Relaxed structures from a DFT study of Ti on Si's site at the Si core of the Frank partial of vacancy type in SiC (P63mc)

They can include metastable forms and reference structures, such as a clean host or a free molecule. Learned potentials proposed many of the starting structures, and made any amorphous part.

The defect in the perfect supercell (C384Si383Ti, charge -1, net moment 1 μB), relaxed in r2SCAN:
768
Lattice="15.992 -20.1532 0 15.992 20.1532 0 0 0 12.3107" pbc="T T T"
Si 17.768 -17.632 0.001
C 17.769 -15.733 -0.001
Si 15.991 -15.115 -0.001
C 10.661 -13.227 0
C 15.992 -13.224 0
C 21.324 -13.224 -0.001
Si 14.215 -12.596 0
Si 19.546 -12.596 0
C 8.885 -10.702 0
C 14.215 -10.7 0
C 19.546 -10.7 0
Si 10.661 -10.078 0
Si 15.992 -10.078 0
Si 21.322 -10.078 0
C 10.663 -8.189 0
C 15.992 -8.188 0
C 21.322 -8.189 0
Si 7.109 -7.558 0
Si 12.439 -7.558 0
Si 17.769 -7.558 0
Si 23.099 -7.558 0
C 12.441 -5.664 0
C 17.769 -5.663 0
C 23.097 -5.664 0
Si 5.336 -5.038 0.001
Si 10.664 -5.04 0
Si 15.993 -5.04 0
Si 21.322 -5.04 0
Si 26.653 -5.039 0
C 10.667 -3.151 -0.001
C 15.993 -3.151 0
C 21.32 -3.151 0
C 26.646 -3.151 -0.001
Si 3.579 -2.527 0.002
Si 14.216 -2.52 0
Si 19.545 -2.52 0
Si 24.874 -2.521 0
C 3.565 -0.622 0
C 8.889 -0.625 0
C 14.217 -0.625 0
C 19.545 -0.625 0
C 24.874 -0.625 0
Si 0.012 0.017 0
Si 5.334 -0.002 -0.001
Si 10.663 -0.002 0
Si 15.992 -0.002 0
Si 21.322 -0.002 0
Si 26.654 -0.003 0
C 5.337 1.891 0
C 10.664 1.887 0
C 15.993 1.887 0
C 21.322 1.887 0
C 26.652 1.887 0
Si 7.11 2.518 -0.001
Si 12.439 2.518 0
Si 17.769 2.518 0
Si 23.1 2.518 0
Si 28.432 2.517 0
C 7.11 4.414 0
C 12.439 4.412 0
C 17.769 4.412 0
C 23.099 4.413 0
C 28.43 4.414 0
Si 5.332 5.04 -0.001
Si 10.662 5.036 0
Si 15.992 5.036 0
Si 21.323 5.037 0
Si 26.654 5.036 0
C 10.661 6.924 0
C 15.992 6.923 0
C 21.323 6.924 0
Si 8.884 7.556 0
Si 14.215 7.556 0
Si 19.546 7.557 0
Si 24.877 7.556 0
C 14.215 9.448 0
C 19.546 9.45 0
C 8.883 9.451 0
Si 10.661 10.075 0
Si 15.992 10.075 0
Si 21.323 10.074 -0.001
C 10.659 11.962 0
Si 12.438 12.594 0
Si 17.769 12.598 0.001
C 12.435 14.487 -0.001
C 17.768 14.489 0.001
Si 15.104 -17.63 1.539
C 15.102 -15.733 1.539
Si 13.327 -15.115 1.539
Si 18.658 -15.115 1.539
C 13.326 -13.225 1.539
C 18.658 -13.224 1.539
Si 11.55 -12.596 1.539
Si 16.88 -12.596 1.539
C 11.55 -10.701 1.539
C 16.88 -10.7 1.539
C 22.211 -10.701 1.539
Si 7.996 -10.078 1.539
Si 13.326 -10.078 1.539
Si 18.657 -10.078 1.539
C 7.998 -8.191 1.539
C 13.327 -8.189 1.539
C 18.657 -8.189 1.539
C 23.986 -8.19 1.539
Si 9.774 -7.558 1.539
Si 15.104 -7.558 1.539
Si 20.434 -7.558 1.539
Si 25.764 -7.558 1.539
C 9.778 -5.664 1.539
C 15.105 -5.663 1.539
C 20.433 -5.663 1.539
C 25.762 -5.664 1.539
Si 8 -5.04 1.539
Si 13.328 -5.04 1.539
Si 18.657 -5.04 1.539
Si 23.987 -5.04 1.539
C 2.803 -3.186 1.539
C 8.007 -3.152 1.539
C 13.329 -3.151 1.539
C 18.657 -3.151 1.539
C 23.983 -3.151 1.539
C 29.311 -3.151 1.539
Si 6.229 -2.521 1.539
Si 11.552 -2.52 1.539
Si 16.881 -2.52 1.539
Si 22.209 -2.52 1.539
Si 27.541 -2.521 1.539
C 6.226 -0.625 1.539
C 11.552 -0.625 1.539
C 16.881 -0.626 1.539
C 22.209 -0.625 1.539
C 27.54 -0.625 1.539
C 0.905 -0.464 1.538
Si 2.674 0.028 1.538
Si 7.998 -0.002 1.539
Si 13.328 -0.002 1.539
Si 18.657 -0.002 1.539
Si 23.988 -0.002 1.539
Si 29.324 -0.007 1.539
C 2.684 1.917 1.539
C 8 1.888 1.539
C 13.328 1.887 1.539
C 18.658 1.887 1.539
C 23.987 1.887 1.539
C 29.318 1.887 1.539
Si 4.45 2.53 1.539
Si 9.774 2.518 1.539
Si 15.104 2.518 1.539
Si 20.435 2.518 1.539
Si 25.766 2.517 1.539
C 4.449 4.424 1.539
C 9.774 4.413 1.539
C 15.104 4.412 1.539
C 20.434 4.412 1.539
C 25.765 4.413 1.539
Si 7.997 5.037 1.539
Si 13.327 5.036 1.539
Si 18.658 5.037 1.539
Si 23.989 5.036 1.539
C 7.996 6.926 1.539
C 13.327 6.924 1.539
C 18.658 6.924 1.539
C 23.988 6.925 1.539
Si 6.219 7.557 1.539
Si 11.55 7.556 1.539
Si 16.881 7.556 1.539
Si 22.212 7.556 1.539
C 11.549 9.449 1.539
C 16.881 9.449 1.539
C 22.212 9.45 1.539
Si 7.995 10.075 1.539
Si 13.326 10.074 1.539
Si 18.657 10.077 1.539
C 13.324 11.96 1.539
C 18.659 11.962 1.539
Si 15.102 12.595 1.539
Si 20.439 12.591 1.539
C 15.1 14.483 1.539
C 20.45 14.474 1.539
Si 13.328 15.115 1.539
Si 18.673 15.119 1.539
Ti 16.869 17.658 1.538
C 15.983 -18.241 3.09
Si 17.768 -17.632 3.077
C 17.769 -15.733 3.079
Si 15.991 -15.115 3.079
C 10.661 -13.227 3.078
C 15.992 -13.224 3.078
C 21.324 -13.224 3.079
Si 14.215 -12.595 3.078
Si 19.546 -12.596 3.078
C 8.885 -10.702 3.078
C 14.215 -10.7 3.078
C 19.546 -10.7 3.078
Si 10.661 -10.078 3.078
Si 15.992 -10.078 3.078
Si 21.322 -10.078 3.078
C 10.663 -8.189 3.078
C 15.992 -8.188 3.078
C 21.322 -8.189 3.078
Si 7.109 -7.558 3.078
Si 12.439 -7.558 3.078
Si 17.769 -7.558 3.078
Si 23.099 -7.558 3.078
C 7.115 -5.665 3.079
C 12.441 -5.664 3.078
C 17.769 -5.663 3.078
C 23.097 -5.664 3.077
Si 5.336 -5.038 3.077
Si 10.664 -5.04 3.078
Si 15.993 -5.04 3.078
Si 21.322 -5.04 3.078
Si 26.652 -5.039 3.078
C 5.363 -3.15 3.091
C 10.667 -3.151 3.078
C 15.993 -3.151 3.078
C 21.32 -3.151 3.078
C 26.646 -3.151 3.078
Si 3.579 -2.526 3.075
Si 8.889 -2.521 3.079
Si 14.216 -2.52 3.078
Si 19.545 -2.52 3.078
Si 24.874 -2.521 3.078
C 3.565 -0.622 3.077
C 8.889 -0.625 3.078
C 14.217 -0.625 3.078
C 19.545 -0.625 3.078
C 24.874 -0.625 3.078
C 30.21 -0.624 3.079
Si 0.012 0.016 3.076
Si 5.334 -0.002 3.078
Si 10.663 -0.002 3.078
Si 15.992 -0.002 3.078
Si 21.322 -0.002 3.078
Si 26.654 -0.003 3.077
C 5.337 1.891 3.078
C 10.664 1.887 3.078
C 15.993 1.887 3.078
C 21.322 1.887 3.078
C 26.652 1.887 3.078
Si 7.11 2.518 3.079
Si 12.439 2.518 3.078
Si 17.769 2.518 3.078
Si 23.1 2.518 3.078
Si 28.432 2.517 3.077
C 7.11 4.414 3.078
C 12.439 4.412 3.078
C 17.769 4.412 3.078
C 23.099 4.413 3.078
C 28.43 4.414 3.078
Si 5.332 5.04 3.079
Si 10.662 5.036 3.078
Si 15.992 5.036 3.078
Si 21.323 5.037 3.078
Si 26.654 5.036 3.078
C 10.661 6.924 3.078
C 15.992 6.923 3.078
C 21.323 6.924 3.078
Si 8.884 7.556 3.078
Si 14.215 7.556 3.078
Si 19.546 7.557 3.078
Si 24.877 7.556 3.078
C 14.215 9.448 3.078
C 19.546 9.45 3.078
C 8.883 9.451 3.078
Si 10.661 10.075 3.078
Si 15.992 10.075 3.078
Si 21.323 10.074 3.079
C 10.659 11.962 3.078
C 15.991 11.96 3.079
C 21.326 11.959 3.08
Si 12.438 12.594 3.078
Si 17.769 12.598 3.077
C 12.434 14.487 3.078
C 17.768 14.489 3.077
Si 15.979 15.104 3.096
Si 14.201 17.625 3.099
C 15.914 16.946 3.191
Si 15.1 -17.625 4.62
C 15.1 -15.73 4.621
Si 13.325 -15.114 4.618
Si 18.657 -15.116 4.616
C 13.325 -13.224 4.617
C 18.658 -13.225 4.617
Si 11.549 -12.596 4.617
Si 16.881 -12.595 4.617
C 11.55 -10.701 4.617
C 16.881 -10.7 4.617
C 22.211 -10.701 4.617
Si 7.996 -10.078 4.617
Si 13.327 -10.078 4.617
Si 18.657 -10.078 4.617
C 7.998 -8.19 4.617
C 13.327 -8.189 4.617
C 18.657 -8.189 4.617
C 23.986 -8.19 4.617
Si 9.774 -7.558 4.617
Si 15.104 -7.558 4.617
Si 20.434 -7.558 4.616
Si 25.764 -7.559 4.617
C 9.777 -5.664 4.617
C 15.105 -5.663 4.617
C 20.433 -5.663 4.616
C 25.761 -5.665 4.616
Si 8 -5.039 4.617
Si 13.328 -5.04 4.617
Si 18.657 -5.04 4.616
Si 23.986 -5.04 4.616
C 8.01 -3.151 4.622
C 13.33 -3.151 4.617
C 18.656 -3.151 4.616
C 23.982 -3.151 4.617
C 29.287 -3.154 4.632
C 2.666 -3.149 4.615
Si 6.233 -2.52 4.621
Si 11.553 -2.52 4.617
Si 16.881 -2.52 4.616
Si 22.209 -2.52 4.616
Si 27.528 -2.522 4.623
C 0.888 -0.627 4.617
C 6.227 -0.624 4.619
C 11.553 -0.625 4.617
C 16.881 -0.626 4.616
C 22.209 -0.625 4.617
C 27.538 -0.625 4.618
Si 2.665 -0.007 4.611
Si 7.999 -0.002 4.618
Si 13.328 -0.002 4.617
Si 18.657 -0.002 4.616
Si 23.987 -0.002 4.617
Si 29.321 -0.003 4.615
C 2.666 1.888 4.616
C 8 1.888 4.617
C 13.328 1.887 4.617
C 18.657 1.887 4.616
C 23.987 1.887 4.617
C 29.316 1.89 4.619
Si 4.441 2.517 4.615
Si 9.774 2.518 4.617
Si 15.104 2.518 4.617
Si 20.435 2.518 4.616
Si 25.765 2.517 4.616
C 4.443 4.415 4.616
C 9.774 4.413 4.617
C 15.104 4.412 4.617
C 20.434 4.412 4.617
C 25.764 4.413 4.617
Si 7.997 5.036 4.617
Si 13.327 5.036 4.617
Si 18.658 5.037 4.617
Si 23.988 5.036 4.617
C 7.996 6.925 4.617
C 13.326 6.923 4.617
C 18.658 6.924 4.617
C 23.988 6.925 4.617
Si 6.219 7.557 4.617
Si 11.549 7.555 4.617
Si 16.881 7.556 4.616
Si 22.212 7.556 4.617
C 11.547 9.447 4.617
C 16.881 9.448 4.617
C 22.212 9.45 4.617
Si 7.995 10.075 4.617
Si 13.324 10.071 4.616
Si 18.657 10.076 4.616
C 13.32 11.955 4.617
C 18.658 11.962 4.617
Si 15.098 12.584 4.623
Si 20.434 12.597 4.616
C 15.089 14.462 4.631
C 20.436 14.49 4.616
Si 13.321 15.11 4.621
Si 18.655 15.118 4.612
Si 16.865 17.622 4.623
C 15.99 -18.264 6.156
Si 17.768 -17.637 6.154
C 17.768 -15.739 6.155
Si 15.991 -15.114 6.157
C 10.661 -13.227 6.155
C 15.993 -13.224 6.156
C 21.323 -13.227 6.155
Si 14.215 -12.596 6.155
Si 19.546 -12.596 6.156
C 8.885 -10.702 6.156
C 14.215 -10.7 6.155
C 19.546 -10.701 6.156
Si 10.662 -10.078 6.156
Si 15.992 -10.077 6.155
Si 21.322 -10.078 6.155
C 10.663 -8.189 6.156
C 15.992 -8.188 6.155
C 21.321 -8.189 6.155
Si 7.108 -7.557 6.155
Si 12.439 -7.558 6.156
Si 17.769 -7.558 6.155
Si 23.098 -7.559 6.155
C 7.11 -5.663 6.155
C 12.441 -5.663 6.156
C 17.769 -5.663 6.155
C 23.096 -5.664 6.155
Si 5.33 -5.038 6.154
Si 10.664 -5.039 6.156
Si 15.993 -5.04 6.155
Si 21.321 -5.04 6.155
Si 26.648 -5.04 6.157
C 5.335 -3.15 6.156
C 10.668 -3.151 6.157
C 15.994 -3.151 6.155
C 21.319 -3.151 6.155
C 26.638 -3.152 6.16
Si 3.553 -2.521 6.153
Si 8.891 -2.52 6.158
Si 14.217 -2.52 6.155
Si 19.544 -2.52 6.155
Si 24.869 -2.521 6.158
C 3.557 -0.625 6.155
C 8.89 -0.625 6.156
C 14.217 -0.625 6.155
C 19.544 -0.625 6.155
C 24.872 -0.625 6.156
C 30.205 -0.627 6.155
Si 0.001 -0.004 6.153
Si 5.332 -0.003 6.155
Si 10.664 -0.002 6.156
Si 15.993 -0.002 6.155
Si 21.322 -0.002 6.155
Si 26.652 -0.002 6.155
C 5.332 1.888 6.155
C 10.664 1.887 6.156
C 15.993 1.887 6.155
C 21.322 1.887 6.155
C 26.651 1.888 6.156
Si 7.107 2.517 6.155
Si 12.439 2.518 6.156
Si 17.77 2.518 6.155
Si 23.1 2.518 6.155
Si 28.43 2.517 6.156
C 7.108 4.413 6.155
C 12.439 4.412 6.155
C 17.77 4.412 6.155
C 23.099 4.413 6.155
C 28.428 4.414 6.156
Si 5.33 5.036 6.155
Si 10.662 5.036 6.156
Si 15.992 5.036 6.155
Si 21.323 5.037 6.155
Si 26.653 5.036 6.156
C 10.661 6.924 6.156
C 15.992 6.923 6.155
C 21.323 6.925 6.156
Si 8.884 7.556 6.156
Si 14.215 7.555 6.155
Si 19.546 7.557 6.155
Si 24.877 7.557 6.156
C 8.883 9.45 6.156
C 14.215 9.447 6.155
C 19.546 9.45 6.155
Si 10.66 10.074 6.155
Si 15.993 10.072 6.156
Si 21.323 10.076 6.155
C 10.658 11.961 6.156
C 15.993 11.955 6.158
C 21.323 11.964 6.155
Si 12.435 12.592 6.156
Si 17.768 12.595 6.155
C 12.429 14.485 6.158
C 17.767 14.488 6.155
Si 15.986 15.11 6.156
C 15.988 16.998 6.171
Si 14.21 17.629 6.157
Si 15.104 -17.636 7.694
C 15.102 -15.738 7.694
Si 13.326 -15.117 7.694
Si 18.656 -15.118 7.694
C 13.326 -13.226 7.694
C 18.658 -13.227 7.694
Si 11.55 -12.597 7.694
Si 16.881 -12.595 7.694
C 11.55 -10.701 7.694
C 16.881 -10.699 7.694
C 22.21 -10.702 7.694
Si 7.996 -10.077 7.694
Si 13.327 -10.078 7.694
Si 18.657 -10.077 7.694
C 7.997 -8.189 7.694
C 13.328 -8.189 7.694
C 18.657 -8.188 7.694
C 23.985 -8.191 7.694
Si 9.773 -7.558 7.694
Si 15.104 -7.558 7.694
Si 20.434 -7.558 7.694
Si 25.762 -7.559 7.694
C 9.775 -5.663 7.694
C 15.105 -5.663 7.694
C 20.433 -5.663 7.694
C 25.757 -5.666 7.694
Si 7.997 -5.039 7.694
Si 13.329 -5.04 7.694
Si 18.657 -5.04 7.694
Si 23.984 -5.04 7.694
C 2.667 -3.151 7.694
C 8.001 -3.15 7.694
C 13.332 -3.151 7.694
C 18.657 -3.151 7.694
C 23.977 -3.152 7.694
C 29.309 -3.155 7.694
Si 6.22 -2.52 7.694
Si 11.555 -2.52 7.694
Si 16.881 -2.52 7.694
Si 22.206 -2.52 7.694
Si 27.535 -2.523 7.694
C 0.888 -0.625 7.694
C 6.223 -0.625 7.694
C 11.554 -0.625 7.694
C 16.881 -0.626 7.694
C 22.208 -0.625 7.694
C 27.539 -0.626 7.694
Si 2.665 -0.004 7.694
Si 7.998 -0.002 7.694
Si 13.329 -0.002 7.694
Si 18.657 -0.002 7.694
Si 23.986 -0.002 7.694
Si 29.319 -0.004 7.694
C 2.665 1.888 7.694
C 7.998 1.887 7.694
C 13.329 1.887 7.694
C 18.658 1.887 7.694
C 23.986 1.888 7.694
C 29.317 1.888 7.694
Si 4.441 2.516 7.694
Si 9.773 2.517 7.694
Si 15.105 2.518 7.694
Si 20.435 2.518 7.694
Si 25.764 2.518 7.694
C 4.442 4.413 7.694
C 9.774 4.412 7.694
C 15.104 4.412 7.694
C 20.434 4.412 7.694
C 25.763 4.413 7.694
Si 7.996 5.036 7.694
Si 13.327 5.036 7.694
Si 18.658 5.036 7.694
Si 23.988 5.037 7.694
C 7.996 6.925 7.694
C 13.327 6.923 7.694
C 18.658 6.923 7.694
C 23.988 6.925 7.694
Si 6.219 7.556 7.694
Si 11.55 7.555 7.694
Si 16.881 7.554 7.694
Si 22.211 7.557 7.694
C 11.549 9.449 7.694
C 16.882 9.445 7.694
C 22.212 9.451 7.694
Si 7.995 10.074 7.694
Si 13.326 10.073 7.694
Si 18.657 10.076 7.694
C 13.324 11.959 7.694
C 18.657 11.962 7.694
Si 15.102 12.591 7.694
Si 20.434 12.597 7.694
C 15.098 14.483 7.694
C 20.435 14.49 7.694
Si 13.322 15.11 7.694
Si 18.654 15.115 7.694
Si 16.877 17.63 7.694
C 15.99 -18.264 9.232
Si 17.768 -17.637 9.234
C 17.768 -15.739 9.233
Si 15.991 -15.114 9.232
C 10.661 -13.227 9.233
C 15.993 -13.224 9.232
C 21.323 -13.227 9.233
Si 14.215 -12.596 9.233
Si 19.546 -12.596 9.233
C 8.885 -10.702 9.233
C 14.215 -10.7 9.233
C 19.546 -10.701 9.233
Si 10.662 -10.078 9.233
Si 15.992 -10.077 9.233
Si 21.322 -10.078 9.233
C 10.663 -8.189 9.233
C 15.992 -8.188 9.233
C 21.321 -8.189 9.233
Si 7.108 -7.557 9.233
Si 12.439 -7.558 9.233
Si 17.769 -7.558 9.233
Si 23.098 -7.559 9.233
C 7.11 -5.663 9.233
C 12.441 -5.663 9.233
C 17.769 -5.663 9.233
C 23.096 -5.664 9.233
Si 5.33 -5.038 9.234
Si 10.664 -5.039 9.232
Si 15.993 -5.04 9.233
Si 21.321 -5.04 9.233
Si 26.648 -5.04 9.231
C 5.335 -3.15 9.232
C 10.668 -3.151 9.231
C 15.994 -3.151 9.233
C 21.319 -3.151 9.234
C 26.638 -3.152 9.229
Si 3.553 -2.521 9.236
Si 8.891 -2.52 9.231
Si 14.217 -2.52 9.233
Si 19.544 -2.52 9.233
Si 24.869 -2.521 9.231
C 3.556 -0.625 9.233
C 8.89 -0.625 9.232
C 14.217 -0.625 9.233
C 19.544 -0.625 9.233
C 24.872 -0.625 9.232
C 30.205 -0.627 9.232
Si 0.001 -0.004 9.235
Si 5.332 -0.003 9.233
Si 10.664 -0.002 9.232
Si 15.993 -0.002 9.233
Si 21.322 -0.002 9.233
Si 26.652 -0.002 9.233
C 5.332 1.888 9.233
C 10.664 1.887 9.233
C 15.993 1.887 9.233
C 21.322 1.887 9.233
C 26.651 1.888 9.232
Si 7.107 2.517 9.233
Si 12.439 2.518 9.233
Si 17.77 2.518 9.233
Si 23.1 2.518 9.233
Si 28.43 2.517 9.233
C 7.108 4.413 9.233
C 12.439 4.412 9.233
C 17.77 4.412 9.233
C 23.099 4.413 9.233
C 28.428 4.414 9.232
Si 5.33 5.036 9.233
Si 10.662 5.036 9.233
Si 15.992 5.036 9.233
Si 21.323 5.037 9.233
Si 26.653 5.036 9.233
C 10.661 6.924 9.233
C 15.992 6.923 9.233
C 21.323 6.925 9.233
Si 8.884 7.556 9.233
Si 14.215 7.555 9.233
Si 19.546 7.557 9.233
Si 24.877 7.557 9.233
C 8.883 9.45 9.233
C 14.215 9.447 9.233
C 19.546 9.45 9.233
Si 10.66 10.074 9.233
Si 15.993 10.072 9.232
Si 21.323 10.076 9.233
C 10.658 11.961 9.233
C 15.993 11.955 9.23
C 21.323 11.964 9.233
Si 12.436 12.592 9.232
Si 17.768 12.595 9.234
C 12.429 14.485 9.23
C 17.767 14.488 9.234
Si 15.986 15.11 9.232
C 15.988 16.998 9.217
Si 14.21 17.629 9.231
Si 15.1 -17.625 10.768
C 15.1 -15.73 10.767
Si 13.325 -15.114 10.771
Si 18.657 -15.116 10.772
C 13.325 -13.225 10.772
C 18.658 -13.225 10.771
Si 11.549 -12.596 10.772
Si 16.881 -12.595 10.772
C 11.55 -10.701 10.772
C 16.881 -10.7 10.772
C 22.211 -10.701 10.771
Si 7.996 -10.078 10.771
Si 13.327 -10.078 10.772
Si 18.657 -10.078 10.772
C 7.998 -8.19 10.771
C 13.327 -8.189 10.772
C 18.657 -8.189 10.772
C 23.986 -8.19 10.772
Si 9.774 -7.558 10.771
Si 15.104 -7.558 10.772
Si 20.434 -7.558 10.772
Si 25.764 -7.559 10.772
C 9.777 -5.664 10.771
C 15.105 -5.663 10.772
C 20.433 -5.664 10.772
C 25.761 -5.665 10.772
Si 8 -5.039 10.771
Si 13.328 -5.04 10.772
Si 18.657 -5.04 10.772
Si 23.986 -5.04 10.772
C 8.01 -3.151 10.766
C 13.33 -3.151 10.772
C 18.656 -3.151 10.772
C 23.983 -3.151 10.772
C 29.287 -3.154 10.756
C 2.666 -3.15 10.773
Si 6.233 -2.52 10.767
Si 11.553 -2.52 10.771
Si 16.881 -2.52 10.772
Si 22.209 -2.52 10.772
Si 27.528 -2.522 10.765
C 0.888 -0.627 10.77
C 6.227 -0.624 10.769
C 11.553 -0.625 10.772
C 16.881 -0.626 10.772
C 22.209 -0.625 10.772
C 27.538 -0.625 10.771
Si 2.665 -0.007 10.777
Si 7.999 -0.002 10.771
Si 13.328 -0.002 10.772
Si 18.657 -0.002 10.772
Si 23.987 -0.002 10.772
Si 29.321 -0.003 10.773
C 2.666 1.888 10.773
C 8 1.888 10.771
C 13.328 1.887 10.772
C 18.657 1.887 10.772
C 23.987 1.887 10.772
C 29.316 1.89 10.77
Si 4.441 2.517 10.773
Si 9.774 2.518 10.771
Si 15.104 2.518 10.772
Si 20.435 2.518 10.772
Si 25.765 2.517 10.772
C 4.443 4.415 10.772
C 9.774 4.413 10.772
C 15.104 4.412 10.772
C 20.434 4.412 10.772
C 25.764 4.413 10.772
Si 7.997 5.036 10.772
Si 13.327 5.036 10.772
Si 18.658 5.037 10.772
Si 23.988 5.036 10.772
C 7.996 6.925 10.772
C 13.326 6.923 10.772
C 18.658 6.924 10.772
C 23.988 6.925 10.772
Si 6.219 7.557 10.771
Si 11.549 7.555 10.772
Si 16.881 7.556 10.772
Si 22.212 7.556 10.772
C 11.547 9.447 10.772
C 16.881 9.448 10.772
C 22.212 9.45 10.771
Si 7.995 10.075 10.772
Si 13.325 10.072 10.772
Si 18.657 10.076 10.772
C 13.321 11.955 10.771
C 18.658 11.962 10.772
Si 15.098 12.584 10.766
Si 20.434 12.597 10.773
C 15.09 14.463 10.757
C 20.436 14.49 10.773
Si 13.321 15.111 10.767
Si 18.655 15.118 10.776
Si 16.865 17.622 10.765
C 15.913 16.946 12.197
C 15.983 -18.241 12.298
C 7.115 -5.665 12.309
C 5.363 -3.15 12.297
Si 8.889 -2.521 12.309
C 30.21 -0.624 12.308
C 15.991 11.96 12.309
C 21.326 11.959 12.309
Si 15.979 15.104 12.293
Si 14.2 17.625 12.29
